Relaxed crystal structures

SrV2F6 (Fddd), relaxed in r2SCAN:
{"group": "Fddd", "origin": 2, "cell": {"a": 7.604, "b": 7.675, "c": 18.167}, "sites": [["Sr", "8a", 0.125, 0.125, 0.125], ["V", "16g", 0.125, 0.125, 0.7095], ["F", "16e", 0.8085, 0.125, 0.125], ["F", "32h", 0.0802, 0.392, 0.7145]]}

CaV2F6 (Fddd), relaxed in r2SCAN:
{"group": "Fddd", "origin": 2, "cell": {"a": 7.334, "b": 7.399, "c": 17.869}, "sites": [["Ca", "8a", 0.125, 0.125, 0.125], ["V", "16g", 0.125, 0.125, 0.7098], ["F", "16e", 0.8178, 0.125, 0.125], ["F", "32h", 0.0833, 0.4022, 0.7116]]}

LiVF3 (I4122), relaxed in r2SCAN:
{"group": "I4_122", "cell": {"a": 9.129, "c": 7.888}, "sites": [["Li", "8e", 0.6489, 0.3511, 0], ["V", "8e", 0.8833, 0.1167, 0], ["F", "8d", 0.1021, 0.1021, 0], ["F", "16g", 0.1373, 0.8522, 0.2655]]}

LaV2OF5 (Fdd2), relaxed in r2SCAN:
{"group": "Fdd2", "cell": {"a": 7.657, "b": 18.334, "c": 7.443}, "sites": [["La", "8a", 0, 0, 0], ["V", "16b", -0.0056, 0.5815, 0.9684], ["O", "8a", 0, 0, 0.2858], ["F", "8a", 0, 0, 0.6643], ["F", "16b", 0.2639, 0.5898, 1.0117], ["F", "16b", 0.7227, 0.5909, -0.0672]]}

SrV2F6 (P-31m), relaxed in r2SCAN:
{"group": "P-31m", "cell": {"a": 5.339, "c": 5.361}, "sites": [["Sr", "1a", 0, 0, 0], ["V", "2d", "1/3", "2/3", 0.5], ["F", "6k", 0.3543, 0, 0.2835]]}

SrV2F6 (C2/m), relaxed in r2SCAN:
{"group": "C2/m", "cell": {"a": 10.047, "b": 4.11, "c": 7.551, "beta": 117.83}, "sites": [["Sr", "2a", 0, 0, 0], ["V", "4i", 0.8286, 0, 0.4198], ["F", "4i", 0.9782, 0, 0.304], ["F", "4i", 0.6508, 0, 0.1382], ["F", "4i", 0.3026, 0, 0.4253]]}
